Relaxed structures: CaB2N4H16

In CaB2N4H16, one B atom in 6 was replaced by C, Si or Cd. All runs used one cell of 69 atoms, in which the atoms and the lattice relaxed.

CaB2N4H16 (C2/m), relaxed in r2SCAN+D3(BJ) (our DFT code):
{"group": "C2/m", "cell": {"a": 9.782, "b": 8.531, "c": 4.566, "beta": 109.39}, "sites": [["B", "4i", 0.2121, 0.5, 0.9837], ["Ca", "2a", 0, 0, 0], ["H", "4i", 0.0915, 0.5, 0.7924], ["H", "4i", 0.2067, 0.5, 0.2472], ["H", "8j", 0.046, 0.318, 0.3133], ["H", "8j", 0.1494, 0.1946, 0.5645], ["H", "8j", 0.224, 0.1179, 0.0543], ["N", "8j", 0.048, 0.2094, 0.409]]}

CaB2N4H16 (C2/m), relaxed in BEEF-vdW (VASP):
{"group": "C2/m", "cell": {"a": 10.208, "b": 8.832, "c": 4.784, "beta": 108.01}, "sites": [["B", "4i", 0.2212, 0.5, 0.9823], ["Ca", "2a", 0, 0, 0], ["H", "4i", 0.1064, 0.5, 0.8052], ["H", "4i", 0.2157, 0.5, 0.2343], ["H", "8j", 0.0437, 0.3078, 0.3191], ["H", "8j", 0.142, 0.1873, 0.5485], ["H", "8j", 0.2173, 0.114, 0.0568], ["N", "8j", 0.0452, 0.2025, 0.4081]]}

CaB2N4H16 (C2/m), relaxed in HSE06+D3(BJ) (our DFT code):
{"group": "C2/m", "cell": {"a": 9.781, "b": 8.509, "c": 4.579, "beta": 109.26}, "sites": [["B", "4i", 0.2124, 0.5, 0.9866], ["Ca", "2a", 0, 0, 0], ["H", "4i", 0.0927, 0.5, 0.7933], ["H", "4i", 0.2048, 0.5, 0.2477], ["H", "8j", 0.0476, 0.3167, 0.3168], ["H", "8j", 0.149, 0.1911, 0.5654], ["H", "8j", 0.2232, 0.1184, 0.0489], ["N", "8j", 0.0481, 0.2081, 0.4116]]}

Si substituting for B in CaB2N4H16 (C2/m), 1 in 6, spin-polarized, relaxed in r2SCAN+D3(BJ) (our DFT code):
69
Lattice="0 8.5432 0 -6.5996 -4.2716 4.2371 8.5795 0 4.4462" pbc="T T T"
H -1.262 4.272 0.887
H 0.066 2.654 1.365
H 0.066 5.889 1.365
H -2.1 1.698 1.798
N -0.122 1.729 1.756
H -2.1 6.846 1.798
N -0.122 6.814 1.756
H 3.015 2.459 2.177
H 3.015 6.085 2.177
H 0.605 1.563 2.449
H 0.605 6.98 2.449
N -1.364 -1.781 2.496
N -1.364 1.781 2.496
N 3.84 2.483 2.773
N 3.84 6.06 2.773
H -1.461 2.72 2.891
H -1.461 5.824 2.891
H -2.648 4.272 3.113
H 3.883 1.576 3.24
H 3.883 6.968 3.24
H -0.049 4.272 3.256
H 4.987 0 3.351
H 1.903 0 3.523
H -3.769 -0.99 3.609
H -3.769 0.99 3.609
H -5.496 0 3.868
B -4.309 0 4.096
H 1.455 3.266 4.067
H 1.455 5.277 4.067
Ca -1.706 0 4.248
H 6.456 1.008 4.202
B 0.76 4.272 4.161
H 6.456 7.535 4.202
B 5.763 0 4.29
Si -3.666 4.272 4.257
H 0.443 -1.009 4.441
H 0.443 1.009 4.441
B 1.135 0 4.474
Ca 3.566 4.272 4.56
B 6.362 4.272 4.588
H -4.422 -3.055 4.8
H -4.422 3.055 4.8
H 5.691 3.266 4.793
H 5.691 5.277 4.793
H 0.191 4.272 5.247
H -4.077 0 5.299
H 5.173 0 5.357
H -2.609 4.272 5.355
H 2.985 -1.405 5.503
H 1.731 0 5.534
H 2.985 1.405 5.503
H -1.391 -2.63 5.782
H -1.391 2.63 5.782
N 3.115 -2.271 6.033
N 3.115 2.271 6.033
N -1.625 -1.693 6.118
N -1.625 1.693 6.118
H 1.206 -2.76 6.209
H 1.206 2.76 6.209
H 3.873 -2.081 6.684
H -0.845 -1.396 6.704
H -0.845 1.396 6.704
H 3.873 2.081 6.684
N 1.94 -2.47 6.855
N 1.94 2.47 6.855
H 1.643 -1.57 7.236
H 1.643 1.57 7.236
H 0.139 0 7.66
Ca 1.999 4.272 8.618

Si substituting for B in CaB2N4H16 (C2/m), 1 in 6, spin-polarized, relaxed in rVV10 (our DFT code):
69
Lattice="0 8.5308 0 -6.6009 -4.2654 4.295 8.5967 0 4.5311" pbc="T T T"
H -1.246 4.265 0.862
H 0.012 2.689 1.374
H 0.012 5.842 1.374
H -2.137 1.624 1.818
N -0.141 1.752 1.777
N -0.141 6.779 1.777
H -2.137 6.906 1.818
H 3.01 2.467 2.193
H 3.01 6.064 2.193
N -1.403 -1.768 2.524
H 0.595 1.618 2.482
N -1.403 1.768 2.524
H 0.595 6.913 2.482
N 3.835 2.475 2.806
N 3.835 6.056 2.806
H -1.548 2.724 2.889
H -1.548 5.807 2.889
H -2.64 4.265 3.17
H 3.862 1.55 3.264
H 3.862 6.981 3.264
H -0.095 4.265 3.408
H 1.887 0 3.492
H 4.938 0 3.484
H -3.772 -0.996 3.677
H -3.772 0.996 3.677
H -5.51 0 3.927
H 1.459 3.255 4.148
H 1.459 5.276 4.148
B -4.315 0 4.165
Ca -1.686 0 4.321
H 6.453 1.012 4.283
Si -3.651 4.265 4.345
B 0.764 4.265 4.274
H 6.453 7.519 4.283
B 5.759 0 4.395
H 0.475 -1.013 4.499
B 1.173 0 4.49
H 0.475 1.013 4.499
Ca 3.579 4.265 4.604
B 6.39 4.265 4.642
H 5.716 3.255 4.846
H 5.716 5.276 4.846
H -4.406 -3.038 4.901
H -4.406 3.038 4.901
H -4.092 0 5.376
H -2.567 4.265 5.424
H 0.246 4.265 5.393
H 1.84 0 5.516
H 5.201 0 5.488
H 3.056 -1.413 5.632
H 3.056 1.413 5.632
H -1.376 -2.647 5.87
H -1.376 2.647 5.87
N 3.168 -2.294 6.16
N -1.607 -1.699 6.208
N -1.607 1.699 6.208
N 3.168 2.294 6.16
H 1.232 -2.761 6.338
H 1.232 2.761 6.338
H 3.932 -2.119 6.823
H -0.824 -1.408 6.809
H -0.824 1.408 6.809
H 3.932 2.119 6.823
N 1.971 -2.47 6.991
N 1.971 2.47 6.991
H 1.684 -1.551 7.363
H 1.684 1.551 7.363
H 0.174 0 7.766
Ca 2.013 4.265 8.785

Si substituting for B in CaB2N4H16 (C2/m), 1 in 6, spin-polarized, relaxed in BEEF-vdW (VASP):
69
Lattice="0 8.857 0 -6.7963 -4.4285 4.4136 8.9418 0 4.7975" pbc="T T T"
H -0.019 2.688 1.455
H -0.019 6.169 1.455
N -0.173 1.757 1.845
N -0.173 7.1 1.845
H -2.158 -1.646 1.957
H -2.158 1.646 1.957
H 3.189 2.583 2.342
H 3.189 6.274 2.342
H 0.578 1.606 2.515
H 0.578 7.251 2.515
N -1.405 -1.776 2.629
N -1.405 1.776 2.629
N 4.018 2.603 2.932
N 4.018 6.254 2.932
H -1.53 2.716 3.008
H -1.53 6.141 3.008
H 4.059 1.692 3.392
H -2.915 4.429 3.353
H 4.059 7.165 3.392
H 1.806 0 3.643
H 0.04 4.429 3.56
H 5.215 0 3.731
H 6.856 4.429 3.732
H -3.817 -0.996 3.796
H -3.817 0.996 3.796
H -5.538 0 4.092
B -4.343 0 4.294
H 1.601 3.421 4.273
H 1.601 5.436 4.273
B 0.907 4.429 4.412
Ca -1.703 0 4.496
H 6.746 1.009 4.49
H 6.746 7.848 4.49
B 6.052 0 4.617
Si -3.828 4.429 4.578
B 1.187 0 4.696
Ca 3.715 4.429 4.745
H 0.485 -1.009 4.759
H 0.485 1.009 4.759
B 6.522 4.429 4.913
H -4.51 -3.181 5.144
H -4.51 3.181 5.144
H 5.852 3.422 5.145
H 5.852 5.435 5.145
H -4.096 0 5.497
H 0.416 4.429 5.536
H -2.684 4.429 5.585
H 7.503 4.429 5.627
H 1.946 0 5.653
H 5.527 0 5.718
H 3.313 -1.61 5.984
H 3.313 1.61 5.984
H -1.419 -2.66 6.088
H -1.419 2.66 6.088
N -1.643 -1.726 6.434
N -1.643 1.726 6.434
N 3.335 -2.514 6.461
N 3.335 2.514 6.461
H 1.388 -2.871 6.651
H 1.388 2.871 6.651
H -0.855 -1.442 7.014
H -0.855 1.442 7.014
H 4.115 -2.469 7.112
H 4.115 2.469 7.112
N 2.14 -2.624 7.292
N 2.14 2.624 7.292
H 1.907 -1.702 7.661
H 1.907 1.702 7.661
Ca 2.11 4.429 9.156

Si substituting for B in CaB2N4H16 (C2/m), 1 in 6, spin-polarized, relaxed in HSE06+D3(BJ) (our DFT code):
69
Lattice="0 8.534 0 -6.5814 -4.267 4.2455 8.5644 0 4.4685" pbc="T T T"
H -1.266 4.267 0.877
H 0.052 2.646 1.379
H 0.052 5.888 1.379
H -2.105 1.635 1.797
N -0.135 1.724 1.77
N -0.135 6.81 1.77
H -2.105 6.899 1.797
H 3.011 2.466 2.173
H 3.011 6.068 2.173
N -1.371 -1.761 2.489
H 0.592 1.552 2.46
N -1.371 1.761 2.489
H 0.592 6.982 2.46
N 3.835 2.476 2.767
N 3.835 6.058 2.767
H -1.5 2.7 2.87
H -1.5 5.834 2.87
H -2.627 4.267 3.138
H 3.865 1.57 3.234
H 3.865 6.964 3.234
H -0.054 4.267 3.289
H 4.956 0 3.407
H 1.889 0 3.487
H -3.759 -0.992 3.627
H -3.759 0.992 3.627
H -5.479 0 3.912
B -4.289 0 4.121
H 1.45 3.26 4.098
H 1.45 5.274 4.098
H 6.44 1.009 4.233
B 0.757 4.267 4.192
H 6.44 7.525 4.233
Ca -1.689 0 4.269
B 5.75 0 4.332
Si -3.647 4.267 4.285
H 0.461 -1.01 4.451
B 1.153 0 4.461
H 0.461 1.01 4.451
Ca 3.563 4.267 4.547
B 6.357 4.267 4.583
H -4.396 -3.051 4.838
H -4.396 3.051 4.838
H 5.685 3.26 4.776
H 5.685 5.274 4.776
H -4.046 0 5.321
H 0.188 4.267 5.278
H 5.176 0 5.408
H -2.581 4.267 5.375
H 1.785 0 5.5
H 3.01 -1.429 5.551
H 3.01 1.429 5.551
H -1.379 -2.625 5.796
H -1.379 2.625 5.796
N 3.115 -2.3 6.073
N -1.616 -1.694 6.143
N -1.616 1.694 6.143
N 3.115 2.3 6.073
H 1.214 -2.793 6.23
H 1.214 2.793 6.23
H 3.878 -2.143 6.725
H -0.839 -1.395 6.727
H -0.839 1.395 6.727
H 3.878 2.143 6.725
N 1.943 -2.489 6.873
N 1.943 2.489 6.873
H 1.639 -1.592 7.25
H 1.639 1.592 7.25
H 0.175 0 7.67
Ca 2.003 4.267 8.658

Cd substituting for B in CaB2N4H16 (C2/m), 1 in 6, spin-polarized, relaxed in r2SCAN+D3(BJ) (our DFT code):
69
Lattice="0 8.7107 0 -6.7496 -4.3554 4.3195 8.609 0 4.2858" pbc="T T T"
H -1.35 4.355 1.048
H -0.202 2.684 1.274
H -0.202 6.027 1.274
N -0.326 1.77 1.714
N -0.326 6.941 1.714
H -2.288 -1.672 1.943
H -2.288 1.672 1.943
H 3.054 2.68 1.959
H 3.054 6.031 1.959
H 0.473 1.649 2.332
H 0.473 7.062 2.332
N -1.491 -1.808 2.562
N -1.491 1.808 2.562
N 3.827 2.592 2.617
N 3.827 6.118 2.617
H 3.759 1.665 3.042
H -1.593 2.749 2.952
H -1.593 5.962 2.952
H 3.759 7.046 3.042
H -0.006 4.355 3.107
H 1.701 0 3.195
H 4.643 0 3.496
H -5.413 0 3.565
H -2.339 4.355 3.66
H -3.704 -0.999 3.814
H -3.704 0.999 3.814
H 1.49 3.347 3.931
H 1.49 5.363 3.931
H 6.274 1.006 4.002
B 0.791 4.355 4.018
H 6.274 7.704 4.002
B -4.341 0 4.136
B 5.609 0 4.235
Ca 8.399 0 4.228
Ca -1.658 0 4.291
B 1.197 0 4.315
Ca 3.556 4.355 4.402
H 0.509 -1.008 4.451
H 0.509 1.008 4.451
B 6.372 4.355 4.508
H -4.936 -2.963 4.59
H -4.936 2.963 4.59
H 5.686 3.348 4.661
Cd -3.865 4.355 4.695
H 5.686 5.363 4.661
H 0.215 4.355 5.097
H 2.061 0 5.172
H -4.49 0 5.349
H -2.186 4.355 5.311
H 5.255 0 5.402
H 3.188 -1.596 5.592
H 3.188 1.596 5.592
H -1.507 -2.638 5.792
H -1.507 2.638 5.792
H 1.181 -2.767 5.99
H 1.181 2.767 5.99
N 3.14 -2.49 6.089
N 3.14 2.49 6.089
N -1.709 -1.701 6.153
N -1.709 1.701 6.153
N 1.845 -2.575 6.738
N 1.845 2.575 6.738
H -0.967 -1.48 6.816
H -0.967 1.48 6.816
H 3.804 -2.397 6.859
H 3.804 2.397 6.859
H 1.608 -1.654 7.111
H 1.608 1.654 7.111
H 0.093 0 7.697

Cd substituting for B in CaB2N4H16 (C2/m), 1 in 6, spin-polarized, relaxed in rVV10 (our DFT code):
69
Lattice="0 8.7159 0 -6.7482 -4.358 4.3516 8.6272 0 4.3487" pbc="T T T"
H -1.316 4.358 1.019
H -0.191 2.706 1.295
H -0.191 6.01 1.295
N -0.314 1.778 1.729
N -0.314 6.938 1.729
H -2.298 -1.661 1.951
H -2.298 1.661 1.951
H 3.047 2.697 1.997
H 3.047 6.019 1.997
H 0.487 1.652 2.36
H 0.487 7.064 2.36
N -1.5 -1.807 2.582
N -1.5 1.807 2.582
N 3.828 2.598 2.661
N 3.828 6.118 2.661
H -1.613 2.759 2.972
H -1.613 5.957 2.972
H 3.756 1.656 3.079
H 3.756 7.06 3.079
H 1.723 0 3.213
H -0.014 4.358 3.173
H -5.426 0 3.598
H 4.645 0 3.56
H -2.314 4.358 3.62
H -3.71 -1.003 3.86
H -3.71 1.003 3.86
H 1.497 3.346 3.992
H 1.497 5.37 3.992
H 6.283 1.011 4.078
B 0.796 4.358 4.083
H 6.283 7.705 4.078
B -4.352 0 4.179
Ca -1.653 0 4.333
B 1.22 0 4.339
B 5.614 0 4.308
Ca 8.425 0 4.29
H 0.528 -1.012 4.478
H 0.528 1.012 4.478
Ca 3.576 4.358 4.47
B 6.409 4.358 4.549
H -4.926 -2.962 4.606
H -4.926 2.962 4.606
H 5.72 3.347 4.71
Cd -3.821 4.358 4.719
H 5.72 5.369 4.71
H 2.094 0 5.197
H 0.216 4.358 5.168
H -4.511 0 5.398
H -2.147 4.358 5.401
H 5.25 0 5.479
H 3.205 -1.574 5.665
H 3.205 1.574 5.665
H -1.495 -2.65 5.854
H -1.495 2.65 5.854
H 1.181 -2.763 6.065
H 1.181 2.763 6.065
N 3.161 -2.478 6.163
N -1.694 -1.7 6.214
N -1.694 1.7 6.214
N 3.161 2.478 6.163
N 1.85 -2.568 6.822
N 1.85 2.568 6.822
H 3.828 -2.387 6.943
H -0.945 -1.476 6.882
H -0.945 1.476 6.882
H 3.828 2.387 6.943
H 1.612 -1.637 7.198
H 1.612 1.637 7.198
H 0.126 0 7.759

Cd substituting for B in CaB2N4H16 (C2/m), 1 in 6, spin-polarized, relaxed in BEEF-vdW (VASP):
69
Lattice="0 9.0393 0 -6.996 -4.5197 4.4599 9.0577 0 4.635" pbc="T T T"
H -1.557 4.52 1.024
H -0.195 2.695 1.39
H -0.195 6.345 1.39
N -0.324 1.774 1.812
N -0.324 7.266 1.812
H -2.296 -1.663 2.052
H -2.296 1.663 2.052
H 3.261 2.825 2.18
H 3.261 6.214 2.18
H 0.472 1.641 2.431
H 0.472 7.399 2.431
N -1.5 -1.802 2.67
N -1.5 1.802 2.67
N 4.051 2.736 2.815
N 4.051 6.304 2.815
H -1.606 2.743 3.054
H -1.606 6.296 3.054
H 3.996 1.805 3.231
H 3.996 7.235 3.231
H 0.194 4.52 3.347
H 1.706 0 3.491
H 7.035 4.52 3.708
H -5.487 0 3.78
H 5.083 0 3.758
H -2.395 4.52 3.852
H -3.766 -1.002 3.967
H -3.766 1.002 3.967
H 1.685 3.51 4.189
H 1.685 5.529 4.189
B -4.394 0 4.312
H 6.718 1.008 4.273
B 0.98 4.52 4.269
H 6.718 8.031 4.273
Ca -1.699 0 4.501
B 6.047 0 4.502
B 1.189 0 4.603
Ca 8.863 0 4.583
H -5.123 -3.118 4.696
H 0.494 -1.01 4.73
H 0.494 1.01 4.73
H -5.123 3.118 4.696
Ca 3.769 4.52 4.669
Cd -4.003 4.52 4.807
B 6.593 4.52 4.854
H 5.905 3.511 5.026
H 5.905 5.529 5.026
H 0.397 4.52 5.346
H -4.497 0 5.531
H 2.04 0 5.478
H -2.328 4.52 5.548
H 5.693 0 5.671
H 3.366 -1.744 5.958
H 3.366 1.744 5.958
H -1.545 -2.654 6.091
H -1.545 2.654 6.091
H 1.363 -2.945 6.413
N 3.332 -2.642 6.445
N -1.747 -1.717 6.446
N -1.747 1.717 6.446
N 3.332 2.642 6.445
H 1.363 2.945 6.413
N 2.048 -2.742 7.139
H -0.987 -1.485 7.084
H -0.987 1.485 7.084
N 2.048 2.742 7.139
H 4.022 -2.568 7.192
H 4.022 2.568 7.192
H 1.809 -1.821 7.511
H 1.809 1.821 7.511
